Relaxed crystal structures

KCuS (Pnma), relaxed in r2SCANh:
{"group": "Pnma", "cell": {"a": 10.736, "b": 5.254, "c": 6.266}, "sites": [["K", "4c", 0.1538, 0.25, 0.4807], ["Cu", "4a", 0, 0, 0], ["S", "4c", 0.4115, 0.25, 0.7238]]}

NdSBr (P21/c), relaxed in r2SCAN+rVV10:
{"group": "P2_1/c", "cell": {"a": 6.948, "b": 7.085, "c": 6.921, "beta": 99.15}, "sites": [["Nd", "4e", 0.1824, 0.036, 0.289], ["S", "4e", 0.0553, 0.7402, 0.5076], ["Br", "4e", 0.4137, 0.1126, 0.7154]]}

LaSF (P4/nmm), relaxed in r2SCAN+rVV10:
{"group": "P4/nmm", "origin": 2, "cell": {"a": 4.041, "c": 6.934}, "sites": [["La", "2c", 0.25, 0.25, 0.2296], ["S", "2c", 0.25, 0.25, 0.6519], ["F", "2a", 0.75, 0.25, 0]]}

NdSCl (P21/c), relaxed in r2SCAN+rVV10:
{"group": "P2_1/c", "cell": {"a": 6.817, "b": 6.91, "c": 6.97, "beta": 100.63}, "sites": [["Nd", "4e", 0.1901, 0.0433, 0.2918], ["S", "4e", 0.0625, 0.7428, 0.5115], ["Cl", "4e", 0.4329, 0.1545, 0.6718]]}

KLiS (P63/mmc), relaxed in r2SCAN+rVV10:
{"group": "P6_3/mmc", "cell": {"a": 4.181, "c": 8.861}, "sites": [["K", "2a", 0, 0, 0], ["Li", "2c", "1/3", "2/3", 0.25], ["S", "2d", "1/3", "2/3", 0.75]]}
